Relaxed surfaces of Zr9C2N4 (P-3c1)

Miller indices refer to the conventional cell with roughly a = 5.7 Å, c = 15.9 Å. A slab's termination, or an adsorbate's site, needn't be the most stable one. Unless it was free, the lattice is the bulk crystal's, which may come from another functional.

A (10-10) slab with C4Zr18 beyond the crystal's formula (C12N16Zr54, net moment 2.4 μB), relaxed in r2SCAN:
82
Lattice="5.6834 0 0 0 15.8529 0 0 0 28.2457" pbc="T T F"
Zr 3.949 6.577 7.637
Zr 1.734 14.503 7.637
Zr 3.942 1.353 7.657
Zr 1.892 3.915 7.694
Zr 1.741 9.279 7.657
Zr 3.791 11.841 7.694
C 2.888 2.521 9.11
C 2.867 5.384 9.058
C 2.795 10.447 9.11
C 2.817 13.311 9.058
Zr 4.734 3.998 9.233
Zr 0.949 11.924 9.233
Zr 0.951 1.239 9.255
Zr 0.941 6.593 9.302
Zr 4.733 9.165 9.255
Zr 4.743 14.52 9.302
Zr 1.929 3.937 10.784
Zr 3.856 6.613 10.827
Zr 3.754 11.864 10.784
Zr 1.827 14.539 10.827
N 5.672 0.072 10.91
Zr 3.786 1.314 10.887
N 0.021 5.207 10.856
N 0.012 7.998 10.91
Zr 1.897 9.241 10.887
N 5.663 13.133 10.856
Zr 0.958 6.596 12.421
Zr 4.725 14.522 12.421
Zr 1.021 1.327 12.472
N 2.843 2.715 12.484
Zr 4.744 3.966 12.495
N 2.844 7.834 12.5
Zr 4.662 9.253 12.472
N 2.84 10.642 12.484
Zr 0.939 11.892 12.495
N 2.839 15.76 12.5
Zr 3.753 1.332 14.081
C 5.683 2.55 14.124
Zr 1.855 3.963 14.123
C 5.683 5.377 14.122
Zr 1.93 9.259 14.081
C 0.001 10.476 14.124
Zr 3.829 11.89 14.123
C 0.001 13.303 14.122
Zr 3.753 6.594 14.165
Zr 1.93 14.52 14.165
N 2.844 0.093 15.745
N 2.839 8.019 15.745
Zr 0.958 1.331 15.825
Zr 4.744 3.961 15.751
N 2.843 5.211 15.762
Zr 1.021 6.6 15.774
Zr 4.725 9.257 15.825
Zr 0.939 11.887 15.751
N 2.84 13.138 15.762
Zr 4.662 14.526 15.774
N 5.672 7.855 17.336
N 0.012 15.781 17.336
Zr 3.856 1.314 17.418
N 0.021 2.72 17.39
Zr 3.786 6.612 17.359
Zr 1.827 9.24 17.418
N 5.663 10.646 17.39
Zr 1.897 14.539 17.359
Zr 1.929 3.989 17.462
Zr 3.754 11.916 17.462
Zr 0.941 1.333 18.943
Zr 4.743 9.26 18.943
Zr 4.734 3.929 19.013
Zr 0.951 6.688 18.991
Zr 0.949 11.855 19.013
Zr 4.733 14.614 18.991
C 2.888 5.406 19.135
C 2.795 13.332 19.135
C 2.867 2.542 19.187
C 2.817 10.469 19.187
Zr 3.949 1.349 20.609
Zr 1.892 4.012 20.551
Zr 3.942 6.573 20.589
Zr 1.734 9.276 20.609
Zr 3.791 11.938 20.551
Zr 1.741 14.5 20.589

A (10-10) slab with N10Zr30 beyond the crystal's formula (C4N18Zr48, net moment 2.2 μB), relaxed in r2SCAN:
70
Lattice="5.6834 0 0 0 15.8529 0 0 0 26.5412" pbc="T T F"
Zr 4.523 3.951 7.643
Zr 1.265 11.776 7.601
Zr 4.456 14.562 7.608
Zr 0.9 1.309 7.693
Zr 1.161 6.665 7.689
Zr 4.734 9.175 7.745
N 2.857 13.181 7.673
N 5.602 2.742 9.038
N 0.092 7.825 9.121
N 0.111 10.625 9.061
N 5.595 15.763 9.064
Zr 3.732 1.344 9.214
Zr 1.834 3.939 9.222
Zr 3.859 6.564 9.208
Zr 3.913 11.931 9.178
Zr 1.801 14.427 9.153
Zr 1.968 9.23 9.261
Zr 0.856 1.306 10.747
C 2.786 2.647 10.837
Zr 4.705 3.947 10.795
Zr 4.931 9.234 10.786
Zr 0.967 11.901 10.794
C 2.855 13.206 10.826
Zr 4.732 14.545 10.829
Zr 0.873 6.613 10.862
N 0.008 0.086 12.435
Zr 3.846 11.925 12.443
Zr 1.828 14.516 12.449
Zr 3.781 1.355 12.481
Zr 1.843 3.909 12.462
N 5.666 5.206 12.459
Zr 3.884 6.649 12.488
N 0.02 7.991 12.505
N 0.023 13.133 12.465
Zr 1.904 9.2 12.57
Zr 4.745 14.579 13.971
N 2.861 15.788 14.036
Zr 1.042 1.278 14.054
N 2.825 2.72 14.082
Zr 4.685 4.017 14.079
Zr 0.939 6.571 14.061
N 2.849 7.84 14.106
Zr 4.669 9.263 14.092
N 2.864 10.646 14.076
Zr 1.005 11.854 14.098
Zr 3.715 1.314 15.679
Zr 1.863 3.98 15.746
C 5.627 5.28 15.704
Zr 1.891 9.235 15.712
C 0.013 10.573 15.715
Zr 3.809 11.878 15.747
Zr 3.697 6.62 15.794
Zr 2.09 14.545 15.755
Zr 1.018 1.363 17.333
Zr 4.676 3.987 17.319
Zr 0.89 6.582 17.328
Zr 4.81 14.549 17.28
N 2.934 0.101 17.42
Zr 4.643 9.352 17.388
Zr 1.071 11.849 17.363
N 2.76 5.185 17.503
N 2.754 8.017 17.477
N 2.952 13.155 17.48
Zr 3.742 6.617 18.848
Zr 1.892 14.604 18.796
Zr 4.002 1.262 18.853
Zr 1.681 3.976 18.898
Zr 1.615 9.218 18.933
N 0.015 10.598 18.868
Zr 4.107 12.003 18.94

A (10-10) slab with C4Zr18 beyond the crystal's formula (C12N16Zr54, net moment 3.6 μB), relaxed in r2SCAN:
82
Lattice="5.6834 0 0 0 15.8529 0 0 0 28.2457" pbc="T T F"
Zr 4.039 1.461 7.559
Zr 3.911 6.651 7.645
Zr 1.739 14.421 7.637
Zr 1.787 3.884 7.658
Zr 1.734 9.286 7.664
Zr 3.802 11.828 7.699
N 0.06 2.606 7.787
C 2.867 5.417 9.04
Zr 1.084 1.234 9.105
C 2.921 2.559 9.077
C 2.796 10.446 9.122
C 2.835 13.29 9.076
Zr 4.731 4.014 9.191
Zr 0.943 6.59 9.3
Zr 4.74 9.18 9.272
Zr 0.957 11.918 9.259
Zr 4.736 14.514 9.268
Zr 1.94 3.967 10.78
Zr 3.864 6.621 10.826
Zr 3.753 11.86 10.792
Zr 3.736 1.323 10.891
N 0.021 5.213 10.852
N 0.016 8.001 10.917
Zr 1.904 9.238 10.89
N 5.668 13.222 10.86
Zr 1.892 14.498 10.859
Zr 0.969 6.6 12.423
Zr 1.027 1.364 12.457
N 2.852 2.713 12.464
Zr 4.756 3.969 12.493
N 2.853 7.829 12.5
Zr 4.662 9.249 12.482
N 2.838 10.636 12.489
Zr 0.931 11.891 12.504
Zr 4.721 14.481 12.452
N 2.834 15.77 12.498
Zr 3.784 1.297 14.072
C 0.01 2.553 14.112
Zr 1.873 3.959 14.118
C 0.003 5.372 14.115
Zr 1.924 9.259 14.076
C 5.68 10.481 14.131
Zr 3.811 11.894 14.127
C 5.673 13.3 14.133
Zr 3.76 6.594 14.17
Zr 1.899 14.556 14.174
N 2.85 0.083 15.747
Zr 4.752 3.962 15.742
N 2.831 8.024 15.746
Zr 0.963 1.372 15.794
N 2.846 5.217 15.757
Zr 1.021 6.604 15.764
Zr 4.714 9.253 15.822
Zr 0.927 11.884 15.753
N 2.832 13.14 15.781
Zr 4.657 14.489 15.789
N 5.668 7.852 17.329
Zr 3.791 1.354 17.387
N 0.016 2.631 17.386
Zr 3.779 6.615 17.356
Zr 1.819 9.232 17.42
N 5.662 10.64 17.394
Zr 1.947 14.53 17.354
Zr 1.931 3.993 17.454
Zr 3.743 11.886 17.466
Zr 4.74 9.263 18.945
Zr 0.947 1.339 18.977
Zr 4.727 3.935 18.986
Zr 0.943 6.673 18.974
C 2.887 5.407 19.124
Zr 0.952 11.839 19.055
Zr 4.599 14.619 19.141
C 2.849 2.563 19.17
C 2.816 10.436 19.205
C 2.762 13.294 19.169
Zr 1.882 4.025 20.547
N 5.624 13.246 20.459
Zr 3.945 1.432 20.609
Zr 3.949 6.567 20.581
Zr 1.773 9.202 20.601
Zr 3.896 11.969 20.587
Zr 1.644 14.392 20.686

A (10-10) slab with N12Zr30 beyond the crystal's formula (C4N20Zr48, net moment 3.3 μB), relaxed in r2SCAN:
72
Lattice="5.6834 0 0 0 15.8529 0 0 0 26.5412" pbc="T T F"
Zr 4.448 3.966 7.606
Zr 1.244 6.639 7.631
Zr 1.28 11.775 7.601
Zr 4.449 14.563 7.61
Zr 0.867 1.269 7.701
Zr 4.794 9.227 7.743
N 2.86 13.177 7.672
N 2.806 5.284 7.765
N 5.557 2.715 9.046
Zr 3.993 6.587 9.067
N 0.179 7.86 9.11
N 0.157 10.63 9.083
N 5.571 15.753 9.079
Zr 3.703 1.346 9.221
Zr 1.778 3.904 9.174
Zr 3.937 11.944 9.175
Zr 1.791 14.417 9.153
Zr 2.024 9.223 9.294
Zr 0.829 1.298 10.758
C 2.743 2.653 10.838
Zr 4.673 3.945 10.785
Zr 4.949 9.233 10.776
Zr 0.979 11.902 10.802
C 2.856 13.21 10.824
Zr 4.724 14.543 10.832
Zr 0.883 6.617 10.87
N 5.682 0.089 12.445
N 5.629 5.209 12.444
Zr 3.856 6.662 12.448
Zr 3.848 11.921 12.441
Zr 1.824 14.519 12.447
Zr 3.764 1.359 12.496
Zr 1.806 3.897 12.466
N 0.007 7.989 12.497
N 0.027 13.132 12.466
Zr 1.889 9.203 12.582
Zr 0.922 6.568 14.045
Zr 4.73 14.576 13.959
N 2.849 15.791 14.044
Zr 1.014 1.265 14.093
N 2.788 2.717 14.097
Zr 4.648 4.029 14.075
N 2.841 7.838 14.096
Zr 4.666 9.26 14.094
N 2.868 10.647 14.075
Zr 1.007 11.858 14.1
Zr 3.724 1.309 15.671
C 5.585 5.273 15.704
Zr 1.883 9.236 15.709
C 0.014 10.569 15.717
Zr 3.821 11.878 15.739
Zr 1.831 3.981 15.756
Zr 3.671 6.629 15.783
Zr 2.107 14.546 15.765
Zr 4.866 14.556 17.247
Zr 0.861 6.58 17.32
N 3.021 0.067 17.431
Zr 4.62 4.023 17.367
Zr 4.632 9.363 17.388
Zr 1.095 11.836 17.366
Zr 1.151 1.34 17.475
N 2.716 5.212 17.495
N 2.729 8.027 17.462
N 2.999 13.149 17.458
N 5.648 2.642 18.776
Zr 3.709 6.658 18.841
Zr 1.952 14.552 18.798
Zr 4.085 1.287 18.91
Zr 1.606 3.961 18.935
Zr 1.607 9.217 18.932
N 0.018 10.602 18.869
Zr 4.122 12.004 18.94

A (10-10) slab with C6N2Zr27 beyond the crystal's formula (C12N14Zr54, net moment 1.6 μB), relaxed in r2SCAN:
80
Lattice="5.6834 0 0 0 15.8529 0 0 0 28.2457" pbc="T T F"
Zr 3.945 6.59 7.63
Zr 3.955 1.315 7.68
Zr 1.888 3.923 7.692
Zr 1.737 9.278 7.657
Zr 3.79 11.844 7.691
Zr 1.721 14.552 7.666
C 2.878 2.536 9.093
C 2.867 5.396 9.054
C 2.794 10.452 9.108
C 2.822 13.309 9.051
Zr 0.953 1.289 9.237
Zr 4.726 4.002 9.229
Zr 0.962 11.93 9.242
Zr 0.939 6.602 9.301
Zr 4.732 9.171 9.256
Zr 4.745 14.483 9.281
Zr 1.935 3.965 10.783
Zr 3.857 6.617 10.827
Zr 3.751 11.859 10.784
Zr 3.707 1.337 10.877
N 0.023 5.214 10.852
N 0.01 8.004 10.909
Zr 1.898 9.242 10.885
N 5.679 13.211 10.86
Zr 1.9 14.508 10.852
Zr 0.962 6.603 12.423
Zr 4.731 14.488 12.449
Zr 1.04 1.358 12.486
N 2.85 2.721 12.482
Zr 4.754 3.969 12.498
N 2.847 7.833 12.501
Zr 4.661 9.249 12.473
N 2.836 10.638 12.484
Zr 0.93 11.888 12.495
N 2.847 15.768 12.502
Zr 3.776 1.298 14.083
C 0 2.558 14.12
Zr 1.871 3.959 14.128
C 0.007 5.374 14.118
Zr 1.922 9.258 14.076
C 5.677 10.479 14.128
Zr 3.812 11.893 14.117
C 0 13.295 14.126
Zr 3.761 6.595 14.17
Zr 1.907 14.555 14.163
N 2.837 0.085 15.743
N 2.836 8.02 15.745
Zr 0.929 11.884 15.748
Zr 0.953 1.365 15.797
Zr 4.754 3.964 15.751
N 2.847 5.215 15.762
Zr 1.022 6.604 15.773
Zr 4.722 9.25 15.823
N 2.833 13.132 15.764
Zr 4.643 14.495 15.76
N 5.673 7.849 17.336
Zr 3.784 1.345 17.394
N 0.004 2.642 17.386
Zr 3.785 6.61 17.361
Zr 1.826 9.236 17.419
N 5.66 10.638 17.394
Zr 1.976 14.516 17.369
Zr 1.932 3.994 17.462
Zr 3.748 11.888 17.463
Zr 4.745 9.251 18.945
Zr 0.938 1.37 18.964
Zr 4.721 3.923 19.004
Zr 0.951 6.682 18.99
Zr 0.958 11.851 19.017
Zr 4.73 14.564 19.009
C 2.89 5.401 19.137
C 2.861 2.544 19.194
C 2.816 10.457 19.191
C 2.805 13.317 19.153
Zr 3.962 1.301 20.58
Zr 1.894 4.009 20.554
Zr 3.946 6.575 20.589
Zr 1.739 9.263 20.615
Zr 3.795 11.93 20.554
Zr 1.728 14.538 20.565
